Relaxed structures: Fm-3m Au(111) on Pm-3m NdCd(110)

11 cells of Au(111) on 4 of NdCd(110), with [2-31] along [001]; the film is strained by +4.6% and −1.9% in the plane and −1.8% along its normal. The learned potential PET-MAD placed the film on the substrate, for up to three pairs of terminations. DFT then relaxed up to 6 Å on each side of the interface, with the rest of the substrate held and the rest of the film rigid, and the same atoms of each slab alone.

The interface (Au55Cd20Nd20), relaxed in r2SCAN+rVV10:
95
Lattice="7.6454 0 0 0 10.8122 0 0 0 38.4" pbc="T T F"
Nd 3.82 5.405 7.547
Nd 7.643 5.405 7.547
Nd 3.82 10.811 7.547
Nd 7.643 10.811 7.547
Cd 1.913 2.705 7.848
Cd 5.735 2.705 7.848
Cd 1.913 8.111 7.848
Cd 5.735 8.111 7.848
Cd 1.917 0.004 10.237
Cd 5.739 0.004 10.237
Cd 1.917 5.41 10.237
Cd 5.739 5.41 10.237
Nd 3.816 2.701 10.552
Nd 7.639 2.701 10.552
Nd 3.816 8.107 10.552
Nd 7.639 8.107 10.552
Nd 0 0 13.263
Nd 3.823 0 13.263
Cd 1.911 2.703 13.263
Cd 5.734 2.703 13.263
Nd 0 5.406 13.263
Nd 3.823 5.406 13.263
Cd 1.911 8.109 13.263
Cd 5.734 8.109 13.263
Nd 3.815 2.838 15.883
Nd 3.815 7.985 15.908
Cd 1.99 0.005 15.984
Cd 5.657 0.009 15.975
Nd 7.641 2.629 15.952
Nd 0 8.185 15.955
Cd 1.639 5.404 16.251
Cd 5.997 5.406 16.271
Cd 1.963 2.747 18.514
Cd 5.671 2.698 18.498
Cd 5.719 8.056 18.533
Cd 1.924 8.067 18.553
Nd 3.832 10.781 18.696
Nd 3.803 5.414 18.762
Nd 0.02 10.799 18.872
Nd 0.008 5.414 19.489
Au 7.619 2.635 20.614
Au 7.617 8.195 20.746
Au 2.443 1.441 21.016
Au 5.188 3.898 21.017
Au 5.326 6.574 21.049
Au 2.382 9.562 21.041
Au 5.162 1.198 21.121
Au 2.333 4.135 21.129
Au 5.12 9.289 21.105
Au 2.381 6.825 21.168
Au 7.613 0.087 21.764
Au 3.759 2.604 23.423
Au 0.344 6.369 23.402
Au 0.944 3.483 23.555
Au 5.894 4.56 23.605
Au 3.062 5.415 23.603
Au 5.077 7.396 23.639
Au 2.402 8.373 23.615
Au 4.527 10.373 23.617
Au 1.816 0.538 23.693
Au 6.478 1.681 23.669
Au 7.266 9.098 23.667
Au 3.366 0.837 25.933
Au 0.586 1.82 25.933
Au 5.451 2.803 25.933
Au 2.671 3.786 25.933
Au 7.536 4.769 25.933
Au 4.756 5.752 25.933
Au 1.976 6.735 25.933
Au 6.841 7.718 25.933
Au 4.061 8.701 25.933
Au 1.281 9.684 25.933
Au 6.146 10.666 25.933
Au 0.176 0.157 28.254
Au 5.042 1.14 28.254
Au 2.261 2.123 28.254
Au 7.127 3.105 28.254
Au 4.347 4.088 28.254
Au 1.566 5.071 28.254
Au 6.432 6.054 28.254
Au 3.652 7.037 28.254
Au 0.871 8.02 28.254
Au 5.737 9.003 28.254
Au 2.957 9.986 28.254
Au 1.857 0.461 30.622
Au 6.722 1.444 30.622
Au 3.942 2.427 30.622
Au 1.162 3.41 30.622
Au 6.027 4.393 30.622
Au 3.247 5.376 30.622
Au 0.466 6.359 30.622
Au 5.332 7.342 30.622
Au 2.552 8.325 30.622
Au 7.417 9.307 30.622
Au 4.637 10.29 30.622

The strained slab of Fm-3m Au(111) alone (Au55), relaxed in r2SCAN+rVV10:
55
Lattice="7.6454 0 0 0 10.8122 0 0 0 22.4" pbc="T T F"
Au 7.594 0.185 6.544
Au 4.814 1.168 6.544
Au 2.034 2.151 6.544
Au 6.899 3.134 6.544
Au 4.119 4.117 6.544
Au 1.339 5.099 6.544
Au 6.204 6.082 6.544
Au 3.424 7.065 6.544
Au 0.644 8.048 6.544
Au 5.509 9.031 6.544
Au 2.729 10.014 6.544
Au 1.642 0.494 8.887
Au 6.507 1.477 8.887
Au 3.727 2.46 8.887
Au 0.947 3.443 8.887
Au 5.812 4.426 8.887
Au 3.032 5.409 8.887
Au 0.252 6.392 8.887
Au 5.117 7.375 8.887
Au 2.337 8.357 8.887
Au 7.202 9.34 8.887
Au 4.422 10.323 8.887
Au 3.342 0.801 11.201
Au 0.562 1.784 11.201
Au 5.427 2.767 11.201
Au 2.647 3.75 11.201
Au 7.512 4.733 11.201
Au 4.732 5.716 11.201
Au 1.952 6.699 11.201
Au 6.817 7.681 11.201
Au 4.037 8.665 11.201
Au 1.257 9.647 11.201
Au 6.122 10.63 11.201
Au 0.152 0.12 13.522
Au 5.018 1.103 13.522
Au 2.237 2.086 13.522
Au 7.103 3.069 13.522
Au 4.323 4.052 13.522
Au 1.542 5.035 13.522
Au 6.408 6.018 13.522
Au 3.628 7.001 13.522
Au 0.848 7.984 13.522
Au 5.713 8.967 13.522
Au 2.933 9.95 13.522
Au 1.833 0.425 15.89
Au 6.698 1.408 15.89
Au 3.918 2.391 15.89
Au 1.138 3.374 15.89
Au 6.003 4.357 15.89
Au 3.223 5.34 15.89
Au 0.443 6.322 15.89
Au 5.308 7.305 15.89
Au 2.528 8.288 15.89
Au 7.393 9.271 15.89
Au 4.613 10.254 15.89
